Relaxed surfaces of ZrNb3Fe8 (P3m1)

Miller indices refer to the conventional cell with roughly a = 4.8 Å, c = 7.8 Å. A slab's termination, or an adsorbate's site, needn't be the most stable one. Unless it was free, the lattice is the bulk crystal's, which may come from another functional.

A (0001) slab (16 Fe, 6 Nb and 2 Zr atoms, net moment 7.1 μB), relaxed in PBEsol with the first 8 atoms held:
24
Lattice="4.7385 0 0 -2.3693 4.1037 0 0 0 29.1696" pbc="T T F"
Nb 2.369 1.368 12.797
Fe 0 0 13.323
Zr 0 2.736 13.843
Fe 1.204 0.695 15.327
Fe 3.534 0.695 15.327
Fe 2.369 2.713 15.327
Nb 0 2.736 16.787
Fe 0 0 17.291
Fe 1.202 0.694 7.59
Fe 3.536 0.694 7.59
Fe 2.369 2.715 7.59
Nb 0 2.736 8.812
Fe 0 0 9.497
Nb 2.369 1.368 9.947
Fe 0 1.396 11.363
Fe -1.161 3.406 11.363
Fe 1.161 3.406 11.363
Nb 2.369 1.368 17.712
Fe 0 1.391 19.208
Fe -1.165 3.408 19.208
Fe 1.165 3.408 19.208
Nb 2.369 1.368 20.519
Fe 0 0 21.161
Zr 0 2.736 21.685

A (10-10) slab (24 Fe, 9 Nb and 3 Zr atoms, net moment 5 μB), relaxed in PBEsol with the first 12 atoms held:
36
Lattice="4.7385 0 0 0 7.8267 0 0 0 25.9852" pbc="T T F"
Nb 2.369 4.4 11.623
Fe 0 5.846 11.604
Nb 2.369 7.274 11.623
Fe 1.204 1.977 12.296
Fe 3.534 1.977 12.296
Fe 0 3.941 12.991
Fe 0 7.8 12.991
Fe 1.202 5.846 13.685
Fe 3.537 5.846 13.685
Zr 2.369 0.493 14.359
Fe 0 1.977 14.382
Nb 2.369 3.437 14.359
Fe 2.369 5.872 7.564
Nb 0 7.265 7.631
Nb 0 4.408 7.684
Fe 1.128 1.961 8.215
Fe 3.61 1.961 8.215
Fe 2.369 0.023 8.685
Fe 2.369 3.882 8.749
Fe 1.178 5.86 9.593
Fe 3.561 5.86 9.593
Zr 0 0.489 10.273
Fe 2.369 1.98 10.261
Nb 0 3.453 10.284
Nb 0 4.402 15.671
Fe 2.369 5.862 15.698
Nb 0 7.324 15.778
Fe 1.16 1.96 16.419
Fe 3.579 1.96 16.419
Fe 2.369 0.005 17.248
Fe 2.369 3.968 17.174
Fe 1.128 5.881 17.683
Fe 3.61 5.881 17.683
Nb 0 3.466 18.249
Fe 2.369 2.013 18.409
Zr 0 0.451 18.572

A (10-11) slab (24 Fe, 9 Nb and 3 Zr atoms, net moment 2.3 μB), relaxed in PBEsol with the first 12 atoms held:
36
Lattice="4.7385 0 0 2.3693 8.8372 0 0 0 25.2947" pbc="T T F"
Zr 2.369 6.733 11.134
Fe 2.369 3.916 11.18
Fe 2.369 1.585 11.524
Fe 4.739 8.037 11.843
Nb 4.739 5.171 11.86
Nb 4.739 0.503 12.502
Fe 1.168 2.949 13.023
Fe 3.571 2.949 13.023
Fe 2.369 5.002 13.316
Fe 3.573 7.1 13.631
Fe 5.904 7.1 13.631
Nb 2.369 0.721 14.16
Zr 4.739 8.773 7.482
Fe 4.739 5.93 7.638
Fe 4.739 3.296 8.131
Fe 4.739 1.019 8.207
Nb 2.369 7.042 8.313
Nb 2.369 2.471 8.896
Fe 3.532 4.861 9.366
Fe 5.945 4.861 9.366
Fe 4.739 6.992 9.647
Fe 1.18 0.177 9.971
Fe 3.558 0.177 9.971
Nb 4.739 2.599 10.541
Fe 4.739 2 14.811
Zr 4.739 4.793 14.756
Fe 2.369 8.493 15.097
Fe 2.369 6.111 15.473
Nb 2.369 3.252 15.715
Nb 4.739 7.444 16.11
Fe 1.236 1.056 16.65
Fe 3.503 1.056 16.65
Fe 4.739 3.083 16.914
Fe 3.553 5.23 17.225
Fe 5.924 5.23 17.225
Nb 2.369 7.788 17.464

A (01-11) slab (24 Fe, 9 Nb and 3 Zr atoms, net moment 7.1 μB), relaxed in PBEsol with the first 12 atoms held:
36
Lattice="4.7385 0 0 -2.3693 8.8372 0 0 0 25.3003" pbc="T T F"
Zr 0 2.977 11.134
Fe 1.168 0.473 11.686
Fe 3.571 0.473 11.686
Fe 0 7.301 11.956
Fe -1.204 5.239 12.253
Fe 1.204 5.239 12.253
Nb 2.369 2.686 12.832
Nb 2.369 7.49 13.402
Fe 0 1.412 13.477
Fe 0 3.787 13.799
Fe 0 6.207 14.1
Nb 2.369 0.141 14.166
Zr 2.369 1.156 7.587
Fe -1.19 7.501 8.096
Fe 1.19 7.501 8.096
Fe 2.369 5.482 8.498
Fe 1.143 3.306 8.642
Fe 3.596 3.306 8.642
Nb 0 0.786 9.271
Nb 0 5.566 9.576
Fe 0 8.354 9.856
Fe 2.369 1.877 10.142
Fe 2.369 4.27 10.468
Nb 2.369 7.021 10.569
Zr 2.369 4.858 14.773
Fe 1.199 2.388 15.321
Fe 3.539 2.388 15.321
Fe 0 0.358 15.58
Fe -1.157 7.113 15.932
Fe 1.157 7.113 15.932
Nb 0 4.751 16.519
Nb 2.369 0.42 16.951
Fe 2.369 3.303 17.12
Fe 2.369 5.653 17.301
Nb 0 2.144 17.535
Fe 2.369 8.268 17.682

A (01-12) slab (32 Fe, 12 Nb and 4 Zr atoms, net moment 2.3 μB), relaxed in PBEsol with the first 18 atoms held:
48
Lattice="4.7385 0 0 0 11.341 0 0 0 26.0813" pbc="T T F"
Nb 0 1.598 11.085
Fe 2.369 5.34 11.157
Fe 2.369 2.951 11.648
Fe 0 8.659 11.609
Fe 2.369 0.599 12.105
Zr 0 4.3 12.216
Fe 1.204 6.801 12.55
Fe 3.534 6.801 12.55
Nb 2.369 9.301 12.917
Nb 0 10.956 13.164
Fe 1.168 2.105 13.541
Fe 3.571 2.105 13.541
Nb 2.369 4.568 13.917
Fe 0 8.31 13.99
Fe 2.369 0.288 14.441
Fe 0 5.921 14.48
Fe 0 3.568 14.937
Zr 2.369 7.27 15.048
Nb 0 5.023 7.805
Fe 1.198 7.468 7.943
Fe 3.541 7.468 7.943
Nb 2.369 9.896 8.355
Fe 0 2.279 8.496
Fe 2.369 5.686 8.821
Fe 0 11.304 8.81
Zr 2.369 1.412 9.241
Fe 0 8.968 9.211
Fe 1.187 3.832 9.719
Fe 3.551 3.832 9.719
Nb 0 6.374 10.146
Nb 2.369 7.995 10.361
Fe 1.2 10.49 10.684
Fe 3.539 10.49 10.684
Fe 1.159 9.771 15.433
Fe 3.58 9.771 15.433
Nb 0 0.875 15.761
Nb 2.369 2.551 15.94
Fe 1.179 5.07 16.404
Fe 3.56 5.07 16.404
Nb 0 7.46 16.737
Fe 2.369 11.272 16.869
Fe 0 3.245 17.283
Fe 2.369 8.893 17.279
Fe 2.369 6.631 17.638
Zr 0 10.195 17.985
Fe 1.161 1.439 18.122
Fe 3.578 1.439 18.122
Nb 2.369 3.9 18.306

A (20-21) slab (48 Fe, 18 Nb and 6 Zr atoms, net moment 10.2 μB), relaxed in PBEsol with the first 26 atoms held:
72
Lattice="4.7385 0 0 2.3693 16.1823 0 0 0 26.4598" pbc="T T F"
Fe 2.369 2.771 11.021
Zr 2.369 15.272 11.47
Fe 3.573 8.619 11.835
Fe 5.904 8.619 11.835
Nb 4.739 11.133 11.799
Fe 2.369 0.519 11.868
Fe 2.369 6.504 11.999
Fe 2.369 12.537 12.146
Nb 4.739 1.937 12.216
Fe 1.168 4.438 12.175
Fe 3.571 4.438 12.175
Nb 4.739 13.913 12.527
Fe 2.369 10.342 13.005
Zr 4.739 6.66 13.454
Fe 1.204 0.007 13.82
Fe 3.534 0.007 13.82
Nb 2.369 2.522 13.784
Fe 2.369 8.09 13.852
Fe 2.369 14.075 13.984
Fe 4.739 3.925 14.131
Nb 4.739 9.508 14.201
Fe 3.571 12.009 14.16
Fe 5.906 12.009 14.16
Nb 2.369 5.301 14.512
Fe 4.739 1.731 14.99
Zr 4.739 14.231 15.439
Zr 2.369 0.036 7.47
Fe 4.739 1.574 7.885
Fe 3.52 9.688 7.937
Fe 5.957 9.688 7.937
Nb 2.369 12.204 7.982
Fe 1.164 5.332 8.241
Fe 3.575 5.332 8.241
Fe 4.739 7.425 8.191
Fe 4.739 13.666 8.187
Nb 2.369 2.893 8.366
Nb 2.369 14.982 8.646
Fe 4.739 11.421 8.942
Zr 2.369 7.622 9.293
Fe 1.173 1.027 9.827
Fe 3.566 1.027 9.827
Nb 4.739 3.552 9.851
Fe 4.739 9.136 9.886
Fe 4.739 15.135 10.018
Fe 2.369 4.967 10.172
Fe 3.546 13.049 10.176
Fe 5.931 13.049 10.176
Nb 2.369 10.505 10.25
Nb 4.739 6.403 10.561
Nb 2.369 10.151 15.714
Fe 1.203 7.58 15.804
Fe 3.535 7.58 15.804
Fe 2.369 15.664 15.857
Fe 4.739 5.465 16.023
Fe 1.203 3.41 16.125
Fe 3.535 3.41 16.125
Fe 4.739 11.47 16.095
Nb 2.369 0.921 16.16
Nb 2.369 12.952 16.677
Fe 4.739 9.266 17.085
Zr 2.369 5.639 17.504
Nb 4.739 1.429 17.736
Fe 4.739 6.996 17.787
Fe 4.739 13.074 17.841
Fe 3.535 15.121 17.798
Fe 5.942 15.121 17.798
Nb 2.369 8.569 17.949
Fe 2.369 2.935 18.1
Fe 3.513 11.012 18.069
Fe 5.964 11.012 18.069
Nb 4.739 4.105 18.299
Fe 2.369 0.765 18.559

A (10-13) slab (40 Fe, 15 Nb and 5 Zr atoms, net moment 6.3 μB), relaxed in PBEsol with the first 19 atoms held:
60
Lattice="4.7385 0 0 2.3693 14.5883 0 0 0 25.8165" pbc="T T F"
Fe 1.165 2.383 11.02
Fe 3.573 2.383 11.02
Nb 2.369 4.889 11.157
Fe 4.739 8.506 11.712
Fe 2.369 11.847 11.903
Fe 2.369 0.623 12.139
Nb 4.739 4.251 12.704
Fe 1.202 6.75 12.828
Fe 3.537 6.75 12.828
Nb 2.369 9.256 12.927
Fe 2.369 2.85 13.05
Zr 4.739 10.971 13.076
Fe 3.573 13.508 13.221
Fe 5.904 13.508 13.221
Nb 4.739 1.426 13.359
Fe 2.369 5.043 13.913
Fe 4.739 8.384 14.105
Fe 2.369 11.748 14.34
Nb 2.369 0.788 14.906
Fe 4.739 4.139 7.641
Fe 2.369 7.583 7.835
Nb 4.739 11.075 8.454
Fe 3.586 13.676 8.535
Fe 5.891 13.676 8.535
Zr 2.369 3.411 8.553
Nb 4.739 1.627 8.743
Fe 2.369 9.69 8.686
Fe 1.195 5.884 8.817
Fe 3.543 5.884 8.817
Nb 4.739 8.252 8.898
Fe 2.369 11.961 9.447
Fe 2.369 0.796 9.64
Fe 4.739 4.113 9.959
Nb 2.369 7.723 10.497
Fe 3.565 10.211 10.619
Fe 5.912 10.211 10.619
Nb 4.739 12.71 10.75
Fe 4.739 6.325 10.856
Zr 2.369 14.4 10.897
Fe 1.158 3.315 15.037
Fe 3.58 3.315 15.037
Nb 4.739 5.768 15.135
Zr 2.369 7.496 15.245
Fe 2.369 13.974 15.216
Fe 3.534 10.025 15.43
Fe 5.943 10.025 15.43
Nb 4.739 12.499 15.564
Fe 4.739 1.637 16.233
Fe 2.369 4.906 16.388
Fe 4.739 8.262 16.573
Nb 2.369 2.263 17.132
Nb 2.369 11.975 17.129
Fe 3.556 14.433 17.208
Fe 5.921 14.433 17.208
Fe 1.212 6.577 17.506
Fe 3.527 6.577 17.506
Fe 4.739 10.448 17.455
Zr 4.739 4.127 17.562
Nb 2.369 9.147 17.636
Fe 4.739 12.636 17.998

A (01-13) slab (40 Fe, 15 Nb and 5 Zr atoms, net moment 9.9 μB), relaxed in PBEsol with the first 19 atoms held:
60
Lattice="4.7385 0 0 -2.3693 14.5883 0 0 0 25.8581" pbc="T T F"
Fe 1.165 3.937 10.986
Fe 3.573 3.937 10.986
Zr 2.369 1.419 11.144
Fe 2.369 12.355 11.753
Fe 0 9.04 11.903
Fe 2.369 5.697 12.105
Nb 0 2.012 12.76
Fe -1.168 14.111 12.87
Fe 1.168 14.111 12.87
Nb 0 11.596 12.983
Fe 2.369 3.449 13.05
Nb 2.369 9.924 13.062
Fe 1.204 7.4 13.188
Fe 3.534 7.4 13.188
Zr 0 4.882 13.345
Fe 2.369 1.229 13.955
Fe 2.369 12.504 14.105
Fe 0 9.16 14.307
Nb 2.369 5.475 14.962
Fe 0 2.36 7.637
Fe 0 13.317 7.755
Nb 2.369 9.632 8.486
Fe 1.184 7.191 8.636
Fe 3.555 7.191 8.636
Nb 2.369 2.986 8.69
Nb 0 4.734 8.7
Fe 0 11.176 8.659
Fe 1.205 0.494 8.78
Fe 3.533 0.494 8.78
Zr 2.369 12.577 8.774
Fe 0 8.969 9.477
Fe 2.369 5.481 9.612
Fe 0 2.215 9.917
Nb 0 13.132 10.522
Fe -1.204 10.67 10.661
Fe 1.204 10.67 10.661
Nb 2.369 8.154 10.801
Fe 2.369 14.54 10.837
Nb 0 6.495 10.897
Nb 0 0.46 15.128
Fe 1.166 2.994 15.056
Fe 3.573 2.994 15.056
Fe 0 6.904 15.214
Nb 0 13.342 15.287
Fe -1.155 10.877 15.422
Fe 1.155 10.877 15.422
Zr 2.369 8.349 15.518
Fe 0 4.668 16.321
Fe 2.369 1.442 16.415
Fe 2.369 12.609 16.558
Nb 0 8.893 17.129
Nb 2.369 3.983 17.248
Nb 0 2.134 17.322
Fe 1.199 6.476 17.259
Fe 3.539 6.476 17.259
Fe 2.369 10.333 17.34
Fe -1.163 14.309 17.433
Fe 1.163 14.309 17.433
Zr 0 11.775 17.854
Fe 2.369 8.279 18.251

A (11-20) slab (40 Fe, 15 Nb and 5 Zr atoms, net moment 7.5 μB), relaxed in PBEsol with the first 24 atoms held:
60
Lattice="7.8267 0 0 0 8.2074 0 0 0 25.6812" pbc="T T F"
Fe 5.846 0.694 11.037
Fe 1.977 7.512 11.034
Fe 1.977 3.408 11.073
Fe 5.846 4.797 11.071
Fe 3.941 0 12.239
Fe 7.8 0 12.239
Fe 1.977 1.39 12.239
Nb 4.4 2.736 12.239
Nb 7.274 2.736 12.239
Zr 0.493 5.472 12.239
Nb 3.437 5.472 12.239
Fe 5.846 6.82 12.239
Fe 5.846 0.694 13.44
Fe 1.977 3.408 13.404
Fe 5.846 4.797 13.406
Fe 1.977 7.512 13.443
Zr 0.493 1.368 14.608
Nb 3.437 1.368 14.608
Fe 5.846 2.716 14.608
Fe 3.941 4.104 14.608
Fe 7.8 4.104 14.608
Fe 1.977 5.494 14.608
Nb 4.4 6.839 14.608
Nb 7.274 6.839 14.608
Zr 0.506 5.44 7.442
Fe 1.887 1.308 7.538
Nb 4.239 2.714 7.638
Nb 7.125 2.736 7.706
Nb 3.562 5.464 7.717
Fe 5.864 6.895 7.666
Fe 7.788 8.164 7.737
Fe 3.916 0.029 7.751
Fe 1.943 3.377 8.497
Fe 5.869 4.784 8.542
Fe 5.853 0.773 8.64
Fe 1.961 7.444 8.628
Fe 1.947 5.47 9.832
Zr 0.508 1.358 9.909
Nb 3.433 1.363 9.92
Fe 5.834 2.752 9.915
Fe 3.924 4.11 9.892
Fe 7.819 4.121 9.851
Nb 4.427 6.848 9.943
Nb 7.303 6.805 9.871
Fe 5.863 0.673 15.779
Fe 1.955 3.458 15.817
Fe 5.867 4.769 15.817
Fe 1.951 7.521 15.772
Nb 4.369 2.682 16.94
Nb 3.453 5.522 16.916
Fe 3.937 8.172 16.933
Fe 1.969 1.445 16.992
Nb 7.352 2.686 16.992
Fe 5.835 6.778 16.973
Fe 7.816 8.204 16.991
Zr 0.422 5.539 17.103
Fe 5.875 0.826 18.02
Fe 5.733 4.518 18.023
Fe 2.079 3.553 18.069
Fe 2.028 7.6 18.094

A (10-12) slab (32 Fe, 12 Nb and 4 Zr atoms, net moment 10.3 μB), relaxed in PBEsol with the first 18 atoms held:
48
Lattice="4.7385 0 0 0 11.341 0 0 0 26.1697" pbc="T T F"
Zr 2.369 4.752 11.033
Nb 0 3.04 11.221
Fe 1.168 0.562 11.61
Fe 3.571 0.562 11.61
Nb 2.369 9.428 11.973
Fe 0 5.759 12.123
Fe 2.369 2.413 12.545
Fe 0 8.121 12.585
Fe 0 10.44 13.006
Nb 2.369 6.783 13.164
Fe 1.165 4.299 13.516
Fe 3.573 4.299 13.516
Zr 0 1.782 13.866
Nb 2.369 0.07 14.053
Fe 1.202 8.933 14.442
Fe 3.537 8.933 14.442
Nb 0 6.458 14.805
Fe 2.369 2.789 14.955
Nb 2.369 1.416 7.741
Fe 1.144 10.388 7.913
Fe 3.594 10.388 7.913
Zr 0 7.839 8.07
Nb 2.369 5.986 8.58
Fe 1.159 3.511 8.766
Fe 3.58 3.511 8.766
Fe 2.369 8.711 9.138
Nb 0 1.061 9.2
Fe 0 5.425 9.572
Fe 2.369 11.071 9.8
Fe 2.369 2.079 10.2
Nb 0 9.707 10.329
Fe 1.188 7.286 10.628
Fe 3.55 7.286 10.628
Fe 2.369 5.174 15.382
Fe 0 10.738 15.405
Fe 2.369 7.475 15.848
Nb 0 3.861 15.97
Fe 1.208 1.34 16.356
Fe 3.53 1.34 16.356
Zr 2.369 10.239 16.808
Nb 0 8.378 16.856
Fe 1.168 5.943 17.279
Fe 3.571 5.943 17.279
Nb 2.369 3.538 17.55
Fe 0 11.14 17.684
Fe 0 2.492 17.969
Fe 2.369 7.817 18.083
Fe 0 4.585 18.693

A (11-22) slab (48 Fe, 18 Nb and 6 Zr atoms, net moment 6.2 μB), relaxed in PBEsol with the first 24 atoms held:
72
Lattice="8.2074 0 0 0 9.1493 0 0 0 26.444" pbc="T T F"
Nb 1.368 2.541 11.554
Nb 2.736 7.181 11.593
Fe 3.41 0.697 11.842
Fe 7.514 0.715 11.813
Fe 4.104 2.991 11.826
Fe 4.799 5.329 11.834
Fe 0.695 5.308 11.867
Fe 0 7.612 11.854
Zr 6.839 3.436 12.095
Nb 5.472 8.005 12.092
Fe 1.387 0.092 12.841
Fe 2.713 4.705 12.864
Nb 5.472 1.314 13.58
Nb 6.839 5.954 13.62
Fe 3.41 8.637 13.84
Fe 0 1.764 13.853
Fe 0.695 4.102 13.86
Fe 4.799 4.081 13.894
Fe 4.104 6.385 13.881
Fe 7.514 8.619 13.869
Zr 2.736 2.209 14.122
Nb 1.368 6.778 14.119
Fe 6.817 3.478 14.89
Fe 5.491 8.015 14.867
Nb 2.64 0.426 7.701
Nb 1.364 5.034 7.701
Zr 6.78 5.915 7.85
Fe 0.591 7.754 7.803
Fe 4.841 7.936 7.836
Fe 8.194 0.802 7.893
Fe 3.54 3.161 7.853
Fe 7.493 3.177 7.853
Fe 4.089 5.483 7.883
Nb 5.427 1.299 8.145
Fe 1.427 2.541 8.69
Fe 2.68 7.162 8.709
Nb 5.525 3.807 9.513
Nb 6.831 8.388 9.564
Fe 3.402 1.939 9.783
Fe 7.562 1.938 9.825
Fe 0.008 4.286 9.764
Fe 4.786 6.54 9.818
Fe 0.682 6.581 9.779
Fe 4.081 8.815 9.849
Nb 1.354 0.06 10.116
Zr 2.759 4.65 10.101
Fe 5.492 1.326 10.793
Fe 6.82 5.935 10.782
Nb 1.396 0.098 15.621
Nb 2.745 4.732 15.602
Fe 4.077 0.506 15.94
Fe 0.693 2.829 15.925
Fe 4.778 2.855 15.869
Fe 0.014 5.108 15.887
Fe 3.407 7.402 15.924
Fe 7.531 7.394 15.863
Zr 6.828 0.974 16.118
Nb 5.499 5.551 16.097
Fe 2.704 2.208 17.013
Fe 1.386 6.826 16.961
Nb 6.806 3.494 17.671
Nb 5.509 7.998 17.653
Fe 4.146 3.934 17.795
Fe 3.413 6.156 17.833
Fe 8.146 8.548 17.839
Fe 0.659 1.648 17.912
Fe 4.806 1.559 17.93
Fe 7.522 6.175 17.92
Nb 1.369 4.377 17.998
Zr 2.663 8.853 18.288
Fe 5.493 5.665 18.781
Fe 6.828 1.009 18.87
